Relaxed surfaces of CaLi2Rh2Ga2 (R-3m)

Miller indices refer to the conventional cell with roughly a = 4.3 Å, c = 22.8 Å. A slab's termination, or an adsorbate's site, needn't be the most stable one. Unless it was free, the lattice is the bulk crystal's, which may come from another functional.

A (0001) slab (2 Ca, 4 Ga, 4 Li and 4 Rh atoms), relaxed in r2SCAN+rVV10:
14
Lattice="4.1885 0 0 -2.0943 3.6274 0 0 0 29.6398" pbc="T T F"
Li 0 0 7.519
Ga 0 2.418 8.756
Rh 2.094 1.209 8.964
Ca 0 0 10.873
Rh 0 2.418 12.757
Ga 2.094 1.209 13.062
Li 0 0 14.25
Li 0 2.418 15.39
Ga 2.094 1.209 16.578
Rh 0 0 16.883
Ca 0 2.418 18.767
Rh 2.094 1.209 20.676
Ga 0 0 20.884
Li 0 2.418 22.121

A (10-17) slab (5 Ca, 10 Ga, 10 Li and 10 Rh atoms), relaxed in r2SCAN+rVV10 with the first 9 atoms held:
35
Lattice="4.1885 0 0 -2.0943 11.5627 0 0 0 25.9974" pbc="T T F"
Rh 2.094 10.344 11.073
Rh 2.094 5.757 12.453
Ga 0 0.344 12.945
Ca 0 3.597 12.999
Li 2.094 8.549 13.002
Li 0 10.208 12.995
Ga 0 6.85 13.053
Rh 2.094 1.437 13.545
Rh 0 8.412 14.924
Ca 2.094 9.373 7.631
Li 2.094 2.268 8.083
Li 0 4.792 8.103
Ga 2.094 6.416 8.435
Ga 0 0.632 8.764
Rh 0 7.638 8.755
Rh 0 10.891 8.857
Rh 0 2.931 9.856
Ga 2.094 4.195 10.346
Li 0 5.836 10.593
Li 2.094 7.615 10.691
Ga 0 9.17 10.655
Ca 2.094 1.141 10.891
Ca 2.094 6.053 15.106
Ga 2.094 9.586 15.343
Li 0 11.142 15.306
Li 0 1.358 15.405
Ga 2.094 2.999 15.652
Rh 0 4.263 16.142
Rh 2.094 7.865 17.141
Ga 0 6.561 17.234
Rh 2.094 11.119 17.242
Ga 2.094 0.778 17.562
Li 0 2.402 17.894
Li 2.094 4.926 17.915
Ca 0 9.383 18.366
